Relaxed surfaces of MgW2O6 (Pmn21)

Miller indices refer to the conventional cell with roughly a = 7.6 Å, b = 5.6 Å, c = 5.2 Å. A slab's termination, or an adsorbate's site, needn't be the most stable one. Unless it was free, the lattice is the bulk crystal's, which may come from another functional.

A (210) slab with OH added as an adsorbate (1 H, 6 Mg, 37 O and 12 W atoms, net moment 1 μB), relaxed in r2SCAN+U with the first 18 atoms held:
56
Lattice="5.0935 0 0 0 13.2219 0 0 0 23.3903" pbc="T T F"
O 4.682 4.148 5.252
O 0.478 9.736 5.871
O 1.959 1.262 6.638
O 3.238 11.935 6.637
W 4.752 4.871 6.777
O 1.18 6.19 6.828
O 3.851 6.682 6.876
Mg 0.189 8.017 6.867
W 4.683 10.841 6.965
O 3.089 4.57 7.748
W 2.315 0.038 7.823
O 0.722 12.076 7.858
O 4.132 9.432 8.046
Mg 2.264 2.82 8.054
O 0.41 3.543 8.096
W 2.428 6.383 8.235
O 3.825 1.276 8.372
O 1.238 7.995 8.631
O 1.273 1.099 9.194
O 3.767 7.255 9.463
O 3.122 12.043 9.455
W 4.861 2.3 9.594
W 4.942 8.747 9.824
Mg 5.067 12.508 9.795
O 1.828 5.713 9.909
O 3.093 3.266 10.014
O 0.663 10.401 10.12
O 3.212 9.43 10.698
O 0.538 3.379 10.907
O 4.401 0.913 10.989
Mg 2.443 7.408 11.072
W 2.424 11.084 11.075
W 2.279 4.348 11.307
O 0.519 7.8 11.434
O 1.226 12.522 11.477
O 3.797 5.54 11.719
O 3.798 11.832 12.288
O 1.224 5.379 12.496
W 4.915 0.243 12.678
O 2.907 3.122 12.827
O 1.864 10.176 12.841
Mg 4.772 3.857 12.865
O 3.19 7.878 12.936
W 4.785 6.671 13.004
O 0.471 2.083 13.165
O 3.628 0.452 14.043
Mg 2.599 11.816 14.002
O 1.208 13.188 14.048
W 2.134 1.783 14.13
O 0.487 8.173 14.246
W 2.146 8.875 14.211
O 4.523 5.496 14.262
O 2.508 10.29 15.25
O 2.841 7.7 15.51
O 2.077 2.5 15.658
H 3.645 7.73 16.034

A (210) slab with OH added as an adsorbate (1 H, 6 Mg, 37 O and 12 W atoms, net moment 1 μB), relaxed in r2SCAN+U with the first 18 atoms held:
56
Lattice="5.0935 0 0 0 13.2219 0 0 0 23.3903" pbc="T T F"
O 4.682 4.148 5.252
O 0.478 9.736 5.871
O 1.959 1.262 6.638
O 3.238 11.935 6.637
W 4.752 4.871 6.777
O 1.18 6.19 6.828
O 3.851 6.682 6.876
Mg 0.189 8.017 6.867
W 4.683 10.841 6.965
O 3.089 4.57 7.748
W 2.315 0.038 7.823
O 0.722 12.076 7.858
O 4.132 9.432 8.046
Mg 2.264 2.82 8.054
O 0.41 3.543 8.096
W 2.428 6.383 8.235
O 3.825 1.276 8.372
O 1.238 7.995 8.631
O 1.274 1.102 9.194
O 3.765 7.256 9.455
O 3.121 12.047 9.456
W 4.862 2.298 9.596
W 4.944 8.756 9.815
Mg 5.066 12.503 9.798
O 1.827 5.717 9.919
O 3.093 3.266 10.017
O 0.659 10.407 10.116
O 3.214 9.433 10.684
O 0.538 3.38 10.906
O 4.406 0.914 10.99
Mg 2.453 7.422 11.06
W 2.432 11.084 11.088
W 2.282 4.349 11.307
O 0.522 7.796 11.415
O 1.224 12.52 11.48
O 3.796 5.536 11.719
O 3.8 11.835 12.294
O 1.214 5.361 12.529
W 4.923 0.247 12.682
O 2.916 3.124 12.829
O 1.899 10.167 12.839
Mg 4.775 3.865 12.865
O 3.198 7.877 12.921
W 4.802 6.694 12.978
O 0.48 2.086 13.168
O 3.639 0.447 14.048
Mg 2.603 11.798 14.021
O 1.223 13.186 14.048
W 2.145 1.781 14.129
O 0.488 8.197 14.187
W 2.165 8.857 14.23
O 4.452 5.574 14.283
O 2.496 10.262 15.274
H 3.28 6.776 15.399
O 2.861 7.647 15.472
O 2.093 2.51 15.652

A (210) slab with O added as an adsorbate (6 Mg, 37 O and 12 W atoms, net moment 2 μB), relaxed in r2SCAN+U with the first 18 atoms held:
55
Lattice="5.0935 0 0 0 13.2219 0 0 0 23.3903" pbc="T T F"
O 4.682 4.148 5.252
O 0.478 9.736 5.871
O 1.959 1.262 6.638
O 3.238 11.935 6.637
W 4.752 4.871 6.777
O 1.18 6.19 6.828
O 3.851 6.682 6.876
Mg 0.189 8.017 6.867
W 4.683 10.841 6.965
O 3.089 4.57 7.748
W 2.315 0.038 7.823
O 0.722 12.076 7.858
O 4.132 9.432 8.046
Mg 2.264 2.82 8.054
O 0.41 3.543 8.096
W 2.428 6.383 8.235
O 3.825 1.276 8.372
O 1.238 7.995 8.631
O 1.283 1.144 9.188
O 3.751 7.229 9.442
O 3.099 12.067 9.425
W 4.863 2.288 9.584
W 4.937 8.749 9.819
Mg 5.038 12.458 9.811
O 1.786 5.708 9.913
O 3.062 3.274 10.022
O 0.632 10.404 10.132
O 3.205 9.421 10.65
O 0.487 3.42 10.924
O 4.391 0.928 10.982
Mg 2.449 7.446 11.055
W 2.394 11.057 11.112
W 2.244 4.343 11.26
O 0.496 7.769 11.397
O 1.233 12.543 11.458
O 3.688 5.59 11.762
O 3.818 11.823 12.242
O 1.106 5.451 12.512
W 4.871 0.216 12.668
O 2.802 3.169 12.831
O 1.896 10.188 12.807
Mg 4.683 3.829 12.89
O 3.269 7.862 12.897
W 4.812 6.66 13.04
O 0.396 2.084 13.174
O 3.534 0.438 13.992
Mg 2.508 11.785 13.98
W 2.065 1.778 14.121
O 0.584 7.941 14.143
O 1.123 13.183 14.055
O 4.375 5.477 14.24
W 2.262 8.772 14.331
O 2.459 10.296 15.248
O 2.995 7.739 15.471
O 2.044 2.488 15.65

A (210) slab with O added as an adsorbate (6 Mg, 37 O and 12 W atoms), relaxed in r2SCAN+U with the first 18 atoms held:
55
Lattice="5.0935 0 0 0 13.2219 0 0 0 23.3903" pbc="T T F"
O 4.682 4.148 5.252
O 0.478 9.736 5.871
O 1.959 1.262 6.638
O 3.238 11.935 6.637
W 4.752 4.871 6.777
O 1.18 6.19 6.828
O 3.851 6.682 6.876
Mg 0.189 8.017 6.867
W 4.683 10.841 6.965
O 3.089 4.57 7.748
W 2.315 0.038 7.823
O 0.722 12.076 7.858
O 4.132 9.432 8.046
Mg 2.264 2.82 8.054
O 0.41 3.543 8.096
W 2.428 6.383 8.235
O 3.825 1.276 8.372
O 1.238 7.995 8.631
O 1.276 1.093 9.192
O 3.137 12.037 9.447
O 3.767 7.268 9.474
W 4.864 2.295 9.584
W 4.955 8.739 9.845
Mg 5.077 12.502 9.79
O 1.831 5.706 9.903
O 3.092 3.249 9.988
O 0.666 10.41 10.121
O 3.214 9.432 10.766
O 0.538 3.371 10.895
O 4.404 0.914 10.987
Mg 2.482 7.36 11.109
W 2.435 11.106 11.068
W 2.292 4.329 11.288
O 0.55 7.799 11.45
O 1.259 12.56 11.453
O 3.798 5.524 11.688
O 3.83 11.842 12.276
O 1.243 5.339 12.507
W 4.941 0.247 12.665
O 2.921 3.096 12.79
Mg 4.774 3.817 12.827
O 1.785 10.369 12.917
W 4.82 6.587 13.035
O 3.25 7.789 12.986
O 0.495 2.083 13.144
O 3.647 0.48 14.034
Mg 2.647 11.9 14.001
W 2.149 1.804 14.122
W 2.148 8.93 14.085
O 1.213 13.211 14.061
O 4.454 5.379 14.232
O 0.741 7.827 14.283
O 3.619 9.405 15.231
O 2.536 10.409 15.4
O 2.09 2.551 15.635

A (210) slab with O added as an adsorbate (6 Mg, 37 O and 12 W atoms, net moment 2 μB), relaxed in r2SCAN+U with the first 18 atoms held:
55
Lattice="5.0935 0 0 0 13.2219 0 0 0 23.3903" pbc="T T F"
O 4.682 4.148 5.252
O 0.478 9.736 5.871
O 1.959 1.262 6.638
O 3.238 11.935 6.637
W 4.752 4.871 6.777
O 1.18 6.19 6.828
O 3.851 6.682 6.876
Mg 0.189 8.017 6.867
W 4.683 10.841 6.965
O 3.089 4.57 7.748
W 2.315 0.038 7.823
O 0.722 12.076 7.858
O 4.132 9.432 8.046
Mg 2.264 2.82 8.054
O 0.41 3.543 8.096
W 2.428 6.383 8.235
O 3.825 1.276 8.372
O 1.238 7.995 8.631
O 1.282 1.099 9.205
O 3.12 12.03 9.423
O 3.766 7.239 9.455
W 4.866 2.281 9.577
W 4.957 8.744 9.838
O 1.802 5.706 9.906
Mg 5.087 12.4 9.888
O 3.056 3.25 10.007
O 0.682 10.4 10.166
O 3.213 9.402 10.686
O 0.48 3.388 10.909
O 4.443 0.917 10.988
Mg 2.457 7.398 11.076
W 2.534 11.102 11.084
W 2.224 4.321 11.264
O 0.523 7.795 11.424
O 1.432 12.54 11.625
O 3.735 5.48 11.737
O 4.117 11.779 11.943
O 1.105 5.391 12.483
W 4.85 0.179 12.664
O 2.76 3.108 12.803
Mg 4.639 3.833 12.852
O 3.259 7.718 12.908
W 4.765 6.629 13.05
O 2.351 10.286 13.02
O 0.299 2.1 13.215
O 3.325 0.297 13.823
W 1.991 1.773 14.096
O 0.889 0.011 14.217
O 0.776 7.697 14.17
O 4.341 5.439 14.25
Mg 2.19 11.842 14.267
W 2.135 8.967 14.369
O 1.467 10.307 15.334
O 3.428 8.513 15.385
O 2.124 2.484 15.621

A (210) slab with O added as an adsorbate (6 Mg, 37 O and 12 W atoms, net moment 2 μB), relaxed in r2SCAN+U with the first 18 atoms held:
55
Lattice="5.0935 0 0 0 13.2219 0 0 0 23.3903" pbc="T T F"
O 4.682 4.148 5.252
O 0.478 9.736 5.871
O 1.959 1.262 6.638
O 3.238 11.935 6.637
W 4.752 4.871 6.777
O 1.18 6.19 6.828
O 3.851 6.682 6.876
Mg 0.189 8.017 6.867
W 4.683 10.841 6.965
O 3.089 4.57 7.748
W 2.315 0.038 7.823
O 0.722 12.076 7.858
O 4.132 9.432 8.046
Mg 2.264 2.82 8.054
O 0.41 3.543 8.096
W 2.428 6.383 8.235
O 3.825 1.276 8.372
O 1.238 7.995 8.631
O 1.249 1.121 9.2
O 3.754 7.116 9.436
O 3.115 12.103 9.464
W 4.851 2.317 9.571
W 4.921 8.705 9.817
Mg 5.07 12.445 9.795
O 1.735 5.697 9.915
O 3.05 3.279 9.998
O 0.768 10.433 10.129
O 3.401 9.35 10.628
O 0.48 3.43 10.915
O 4.326 1.022 11.038
Mg 2.489 7.379 11.059
W 2.357 11.04 11.054
W 2.239 4.35 11.25
O 0.535 7.756 11.404
O 1.173 12.655 11.527
O 3.676 5.579 11.764
O 3.882 11.892 12.277
O 1.105 5.432 12.526
W 4.914 0.217 12.599
O 2.798 3.167 12.823
O 1.987 10.201 12.774
Mg 4.67 3.856 12.874
O 3.3 7.858 12.884
W 4.853 6.687 13.043
O 0.373 2.082 13.134
O 3.537 0.466 13.95
Mg 2.547 11.842 13.941
O 1.091 13.188 14.046
W 2.056 1.785 14.099
O 4.383 5.508 14.235
O 0.633 7.957 14.153
W 2.305 8.805 14.316
O 2.487 10.343 15.21
O 3.084 7.808 15.457
O 2.027 2.49 15.629

A (210) slab with O added as an adsorbate (6 Mg, 37 O and 12 W atoms), relaxed in r2SCAN+U with the first 18 atoms held:
55
Lattice="5.0935 0 0 0 13.2219 0 0 0 23.3903" pbc="T T F"
O 4.682 4.148 5.252
O 0.478 9.736 5.871
O 1.959 1.262 6.638
O 3.238 11.935 6.637
W 4.752 4.871 6.777
O 1.18 6.19 6.828
O 3.851 6.682 6.876
Mg 0.189 8.017 6.867
W 4.683 10.841 6.965
O 3.089 4.57 7.748
W 2.315 0.038 7.823
O 0.722 12.076 7.858
O 4.132 9.432 8.046
Mg 2.264 2.82 8.054
O 0.41 3.543 8.096
W 2.428 6.383 8.235
O 3.825 1.276 8.372
O 1.238 7.995 8.631
O 1.284 1.13 9.172
O 3.818 7.203 9.437
O 3.097 11.996 9.472
W 4.867 2.297 9.605
Mg 5.01 12.544 9.774
O 1.861 5.73 9.933
W 4.951 8.71 9.871
O 3.099 3.272 10.009
O 0.735 10.367 10.017
O 3.41 9.345 10.675
O 0.548 3.403 10.915
O 4.374 0.961 10.966
Mg 2.55 7.334 11.127
W 2.327 11.074 11.088
W 2.31 4.328 11.309
O 0.593 7.859 11.313
O 1.194 12.617 11.369
O 3.841 5.522 11.75
O 3.822 11.851 12.24
O 1.286 5.434 12.521
W 4.945 0.184 12.642
O 1.841 10.237 12.605
O 2.895 3.109 12.821
Mg 4.776 3.735 12.836
O 3.314 7.828 12.983
O 0.499 2.017 13.134
W 4.852 6.52 13.142
Mg 2.661 11.766 13.948
O 3.658 0.396 14.047
O 1.244 13.116 14.003
W 2.154 1.704 14.12
O 0.623 8.03 14.16
O 4.52 5.325 14.328
W 2.356 8.567 14.436
O 2.701 10.197 15.076
O 2.09 2.417 15.648
O 2.883 7.558 15.689

A (210) slab with O added as an adsorbate (6 Mg, 37 O and 12 W atoms, net moment 2 μB), relaxed in r2SCAN+U with the first 18 atoms held:
55
Lattice="5.0935 0 0 0 13.2219 0 0 0 23.3903" pbc="T T F"
O 4.682 4.148 5.252
O 0.478 9.736 5.871
O 1.959 1.262 6.638
O 3.238 11.935 6.637
W 4.752 4.871 6.777
O 1.18 6.19 6.828
O 3.851 6.682 6.876
Mg 0.189 8.017 6.867
W 4.683 10.841 6.965
O 3.089 4.57 7.748
W 2.315 0.038 7.823
O 0.722 12.076 7.858
O 4.132 9.432 8.046
Mg 2.264 2.82 8.054
O 0.41 3.543 8.096
W 2.428 6.383 8.235
O 3.825 1.276 8.372
O 1.238 7.995 8.631
O 1.29 1.133 9.166
O 3.728 7.133 9.453
O 3.104 12.024 9.487
W 4.861 2.283 9.591
W 4.901 8.74 9.812
Mg 5.028 12.49 9.818
O 3.14 3.294 10.009
O 1.798 5.661 9.961
O 0.757 10.442 10.082
O 3.384 9.377 10.66
O 0.626 3.404 10.909
O 4.383 0.998 10.973
Mg 2.465 7.452 11.075
W 2.304 11.092 11.094
W 2.299 4.369 11.291
O 0.517 7.744 11.379
O 1.221 12.67 11.408
O 3.797 5.452 11.675
O 3.847 11.902 12.273
O 1.267 5.376 12.536
W 4.939 0.207 12.654
O 2.854 3.149 12.739
O 1.869 10.292 12.652
Mg 4.771 3.827 12.869
W 4.869 6.674 13.01
O 3.248 7.864 12.956
O 0.457 2.073 13.147
Mg 2.643 11.82 13.973
O 1.211 13.179 14.048
O 3.62 0.459 14.052
W 2.13 1.759 14.107
O 4.44 5.444 14.165
O 0.572 8.109 14.154
W 2.318 8.625 14.428
O 2.683 10.236 15.105
O 2.09 2.506 15.617
O 2.831 7.595 15.666

A (210) slab with O added as an adsorbate (6 Mg, 37 O and 12 W atoms), relaxed in r2SCAN+U with the first 18 atoms held:
55
Lattice="5.0935 0 0 0 13.2219 0 0 0 23.3903" pbc="T T F"
O 4.682 4.148 5.252
O 0.478 9.736 5.871
O 1.959 1.262 6.638
O 3.238 11.935 6.637
W 4.752 4.871 6.777
O 1.18 6.19 6.828
O 3.851 6.682 6.876
Mg 0.189 8.017 6.867
W 4.683 10.841 6.965
O 3.089 4.57 7.748
W 2.315 0.038 7.823
O 0.722 12.076 7.858
O 4.132 9.432 8.046
Mg 2.264 2.82 8.054
O 0.41 3.543 8.096
W 2.428 6.383 8.235
O 3.825 1.276 8.372
O 1.238 7.995 8.631
O 1.25 1.114 9.194
O 3.798 7.198 9.43
O 3.118 12.088 9.414
W 4.849 2.32 9.578
Mg 5.059 12.477 9.76
O 1.831 5.728 9.927
W 4.968 8.714 9.861
O 3.075 3.276 10.009
O 0.69 10.377 10.064
O 3.382 9.333 10.641
O 0.518 3.4 10.905
O 4.354 0.991 11.045
Mg 2.552 7.345 11.118
W 2.398 11.031 11.075
W 2.271 4.35 11.309
O 0.586 7.848 11.297
O 1.215 12.627 11.446
O 3.789 5.533 11.759
O 3.932 11.849 12.263
O 1.223 5.404 12.521
W 4.967 0.164 12.586
O 1.908 10.236 12.733
O 2.868 3.104 12.813
Mg 4.747 3.776 12.833
O 3.307 7.867 12.931
O 0.448 2.016 13.114
W 4.802 6.559 13.165
O 3.626 0.412 13.958
Mg 2.634 11.747 13.958
O 1.18 13.109 13.981
W 2.13 1.717 14.082
O 0.594 8.048 14.149
O 4.478 5.339 14.33
W 2.306 8.703 14.36
O 2.591 10.264 15.196
O 2.928 7.641 15.534
O 2.077 2.414 15.613

A (210) slab with O added as an adsorbate (6 Mg, 37 O and 12 W atoms), relaxed in r2SCAN+U with the first 18 atoms held:
55
Lattice="5.0935 0 0 0 13.2219 0 0 0 23.3903" pbc="T T F"
O 4.682 4.148 5.252
O 0.478 9.736 5.871
O 1.959 1.262 6.638
O 3.238 11.935 6.637
W 4.752 4.871 6.777
O 1.18 6.19 6.828
O 3.851 6.682 6.876
Mg 0.189 8.017 6.867
W 4.683 10.841 6.965
O 3.089 4.57 7.748
W 2.315 0.038 7.823
O 0.722 12.076 7.858
O 4.132 9.432 8.046
Mg 2.264 2.82 8.054
O 0.41 3.543 8.096
W 2.428 6.383 8.235
O 3.825 1.276 8.372
O 1.238 7.995 8.631
O 1.254 1.103 9.184
O 3.759 7.143 9.443
O 3.122 12.044 9.503
W 4.858 2.335 9.582
W 4.942 8.703 9.812
Mg 5.065 12.492 9.761
O 1.777 5.703 9.921
O 3.094 3.27 9.986
O 0.775 10.454 10.088
O 3.406 9.375 10.668
O 0.541 3.394 10.896
O 4.354 1.008 11.047
Mg 2.519 7.346 11.116
W 2.349 11.032 11.061
W 2.298 4.364 11.287
O 0.569 7.777 11.393
O 1.231 12.677 11.406
O 3.801 5.561 11.708
O 3.962 11.875 12.255
O 1.268 5.362 12.527
W 4.995 0.196 12.575
O 1.888 10.392 12.663
O 2.925 3.102 12.798
Mg 4.785 3.832 12.862
W 4.878 6.65 13.031
O 3.281 7.882 13.013
O 0.483 2.038 13.106
O 1.237 13.119 13.945
O 3.682 0.424 13.978
Mg 2.711 11.774 13.961
W 2.177 1.735 14.06
O 4.517 5.444 14.227
O 0.627 8.101 14.185
W 2.363 8.575 14.507
O 2.737 10.214 15.122
O 2.113 2.431 15.592
O 2.861 7.554 15.759

A (210) slab with O added as an adsorbate (6 Mg, 37 O and 12 W atoms), relaxed in r2SCAN+U with the first 18 atoms held:
55
Lattice="5.0935 0 0 0 13.2219 0 0 0 23.3903" pbc="T T F"
O 4.682 4.148 5.252
O 0.478 9.736 5.871
O 1.959 1.262 6.638
O 3.238 11.935 6.637
W 4.752 4.871 6.777
O 1.18 6.19 6.828
O 3.851 6.682 6.876
Mg 0.189 8.017 6.867
W 4.683 10.841 6.965
O 3.089 4.57 7.748
W 2.315 0.038 7.823
O 0.722 12.076 7.858
O 4.132 9.432 8.046
Mg 2.264 2.82 8.054
O 0.41 3.543 8.096
W 2.428 6.383 8.235
O 3.825 1.276 8.372
O 1.238 7.995 8.631
O 1.28 1.124 9.176
O 3.782 7.264 9.468
O 3.047 12.007 9.491
W 4.871 2.301 9.594
W 4.956 8.724 9.831
Mg 5.006 12.498 9.793
O 1.858 5.713 9.909
O 3.111 3.268 9.989
O 0.688 10.409 10.119
O 3.238 9.415 10.739
O 0.57 3.383 10.905
O 4.363 0.945 10.964
Mg 2.499 7.372 11.142
W 2.393 11.034 11.149
W 2.342 4.339 11.299
O 0.553 7.79 11.427
O 1.194 12.611 11.395
O 3.838 5.557 11.699
O 3.787 11.824 12.135
O 1.301 5.376 12.511
W 5.023 0.273 12.629
O 1.717 10.393 12.683
O 2.985 3.088 12.792
Mg 4.841 3.821 12.835
W 4.887 6.624 13.04
O 3.268 7.841 13.048
O 0.568 2.058 13.157
O 3.74 0.331 13.992
Mg 2.671 11.721 13.975
O 1.337 13.144 13.992
W 2.258 1.711 14.093
O 4.548 5.401 14.226
O 0.618 8.051 14.237
W 2.358 8.505 14.55
O 2.757 10.157 15.108
O 2.247 2.396 15.632
O 2.862 7.501 15.814

A (210) slab (6 Mg, 36 O and 12 W atoms, net moment 2 μB), relaxed in r2SCAN+U with the first 18 atoms held:
54
Lattice="5.0935 0 0 0 13.2219 0 0 0 23.3903" pbc="T T F"
O 4.682 4.148 5.252
O 0.478 9.736 5.871
O 1.959 1.262 6.638
O 3.238 11.935 6.637
W 4.752 4.871 6.777
O 1.18 6.19 6.828
O 3.851 6.682 6.876
Mg 0.189 8.017 6.867
W 4.683 10.841 6.965
O 3.089 4.57 7.748
W 2.315 0.038 7.823
O 0.722 12.076 7.858
O 4.132 9.432 8.046
Mg 2.264 2.82 8.054
O 0.41 3.543 8.096
W 2.428 6.383 8.235
O 3.825 1.276 8.372
O 1.238 7.995 8.631
O 1.251 1.096 9.181
O 3.754 7.153 9.456
O 3.133 12.052 9.508
W 4.854 2.335 9.576
W 4.95 8.7 9.829
Mg 5.081 12.509 9.761
O 1.779 5.694 9.918
O 3.087 3.255 9.972
O 0.792 10.458 10.108
O 3.424 9.406 10.683
O 0.535 3.388 10.891
O 4.358 1.01 11.047
W 2.373 11.053 11.047
Mg 2.524 7.309 11.124
W 2.295 4.348 11.281
O 0.583 7.783 11.404
O 1.255 12.706 11.398
O 3.81 5.516 11.692
O 3.989 11.885 12.255
O 1.277 5.34 12.531
W 5.022 0.204 12.569
O 1.877 10.488 12.69
O 2.931 3.077 12.778
Mg 4.781 3.806 12.834
O 3.303 7.811 12.971
O 0.501 2.039 13.104
W 4.858 6.592 13.051
O 3.707 0.442 13.982
Mg 2.763 11.825 13.978
O 1.259 13.129 13.953
W 2.192 1.742 14.064
O 4.472 5.362 14.221
O 0.67 7.88 14.296
W 2.28 8.772 14.292
O 2.868 10.244 15.124
O 2.131 2.451 15.593

A (210) slab with O2H added as an adsorbate (1 H, 6 Mg, 38 O and 12 W atoms, net moment 1 μB), relaxed in r2SCAN+U with the first 18 atoms held:
57
Lattice="5.0935 0 0 0 13.2219 0 0 0 23.3903" pbc="T T F"
O 4.682 4.148 5.252
O 0.478 9.736 5.871
O 1.959 1.262 6.638
O 3.238 11.935 6.637
W 4.752 4.871 6.777
O 1.18 6.19 6.828
O 3.851 6.682 6.876
Mg 0.189 8.017 6.867
W 4.683 10.841 6.965
O 3.089 4.57 7.748
W 2.315 0.038 7.823
O 0.722 12.076 7.858
O 4.132 9.432 8.046
Mg 2.264 2.82 8.054
O 0.41 3.543 8.096
W 2.428 6.383 8.235
O 3.825 1.276 8.372
O 1.238 7.995 8.631
O 1.277 1.101 9.193
O 3.764 7.258 9.461
O 3.121 12.042 9.456
W 4.865 2.297 9.593
W 4.948 8.747 9.825
Mg 5.065 12.499 9.796
O 1.831 5.711 9.914
O 3.098 3.263 10.012
O 0.658 10.407 10.116
O 3.211 9.429 10.709
O 0.543 3.379 10.906
O 4.41 0.913 10.986
Mg 2.459 7.397 11.077
W 2.433 11.087 11.079
W 2.29 4.345 11.303
O 0.526 7.792 11.425
O 1.225 12.527 11.471
O 3.796 5.546 11.721
O 3.8 11.839 12.285
O 1.229 5.367 12.514
W 4.943 0.247 12.676
O 2.93 3.116 12.823
Mg 4.79 3.848 12.853
O 1.858 10.199 12.85
W 4.807 6.662 13.013
O 3.211 7.878 12.955
O 0.502 2.079 13.16
O 3.666 0.448 14.048
Mg 2.642 11.808 14.016
O 1.251 13.183 14.038
W 2.165 1.777 14.127
O 0.522 8.147 14.203
W 2.169 8.883 14.196
O 4.503 5.501 14.274
O 2.644 10.263 15.232
O 2.744 7.689 15.583
O 2.106 2.5 15.653
O 3.767 7.984 16.51
H 3.998 7.086 16.79

A (210) slab with O2H added as an adsorbate (1 H, 6 Mg, 38 O and 12 W atoms, net moment 1 μB), relaxed in r2SCAN+U with the first 18 atoms held:
57
Lattice="5.0935 0 0 0 13.2219 0 0 0 23.3903" pbc="T T F"
O 4.682 4.148 5.252
O 0.478 9.736 5.871
O 1.959 1.262 6.638
O 3.238 11.935 6.637
W 4.752 4.871 6.777
O 1.18 6.19 6.828
O 3.851 6.682 6.876
Mg 0.189 8.017 6.867
W 4.683 10.841 6.965
O 3.089 4.57 7.748
W 2.315 0.038 7.823
O 0.722 12.076 7.858
O 4.132 9.432 8.046
Mg 2.264 2.82 8.054
O 0.41 3.543 8.096
W 2.428 6.383 8.235
O 3.825 1.276 8.372
O 1.238 7.995 8.631
O 1.278 1.098 9.195
O 3.764 7.258 9.463
O 3.119 12.035 9.463
W 4.865 2.298 9.594
W 4.948 8.74 9.825
Mg 5.066 12.493 9.799
O 1.83 5.711 9.906
O 3.101 3.266 10.011
O 0.659 10.403 10.115
O 3.214 9.42 10.715
O 0.545 3.381 10.904
O 4.413 0.909 10.983
Mg 2.46 7.387 11.1
W 2.432 11.073 11.079
W 2.291 4.352 11.304
O 0.525 7.79 11.427
O 1.222 12.512 11.483
O 3.789 5.567 11.716
O 3.796 11.837 12.287
O 1.234 5.383 12.493
W 4.943 0.248 12.676
O 2.932 3.123 12.822
Mg 4.794 3.858 12.855
O 1.857 10.16 12.858
W 4.802 6.683 13.014
O 3.205 7.893 12.985
O 0.503 2.081 13.154
O 3.667 0.455 14.045
Mg 2.651 11.821 14.005
O 1.25 13.187 14.042
W 2.164 1.783 14.124
O 0.489 8.173 14.206
W 2.156 8.901 14.243
O 4.545 5.482 14.251
O 2.688 10.294 15.232
O 2.942 7.524 15.409
O 2.102 2.507 15.649
H 1.286 7.38 16.337
O 1.993 8.052 16.367

A (210) slab with O2H added as an adsorbate (1 H, 6 Mg, 38 O and 12 W atoms, net moment 1 μB), relaxed in r2SCAN+U with the first 18 atoms held:
57
Lattice="5.0935 0 0 0 13.2219 0 0 0 23.3903" pbc="T T F"
O 4.682 4.148 5.252
O 0.478 9.736 5.871
O 1.959 1.262 6.638
O 3.238 11.935 6.637
W 4.752 4.871 6.777
O 1.18 6.19 6.828
O 3.851 6.682 6.876
Mg 0.189 8.017 6.867
W 4.683 10.841 6.965
O 3.089 4.57 7.748
W 2.315 0.038 7.823
O 0.722 12.076 7.858
O 4.132 9.432 8.046
Mg 2.264 2.82 8.054
O 0.41 3.543 8.096
W 2.428 6.383 8.235
O 3.825 1.276 8.372
O 1.238 7.995 8.631
O 1.277 1.102 9.192
O 3.124 12.04 9.449
O 3.764 7.256 9.46
W 4.865 2.298 9.594
W 4.943 8.746 9.824
Mg 5.064 12.501 9.793
O 1.83 5.714 9.912
O 3.098 3.267 10.011
O 0.657 10.402 10.115
O 3.209 9.42 10.714
O 0.545 3.379 10.904
O 4.409 0.913 10.986
Mg 2.451 7.394 11.081
W 2.43 11.084 11.077
W 2.292 4.349 11.304
O 0.51 7.79 11.435
O 1.231 12.528 11.461
O 3.799 5.552 11.719
O 3.807 11.834 12.279
O 1.227 5.373 12.502
W 4.942 0.241 12.674
O 2.931 3.119 12.818
Mg 4.795 3.845 12.849
O 1.854 10.202 12.835
W 4.81 6.669 13.017
O 3.172 7.845 12.977
O 0.503 2.073 13.156
O 3.666 0.44 14.047
Mg 2.643 11.799 14.013
O 1.251 13.177 14.035
W 2.169 1.774 14.119
O 0.46 8.194 14.207
W 2.133 8.874 14.196
O 4.512 5.472 14.26
O 2.618 10.239 15.233
O 2.227 6.442 15.442
H 3.042 5.908 15.45
O 2.119 2.513 15.637
O 2.769 7.761 15.646
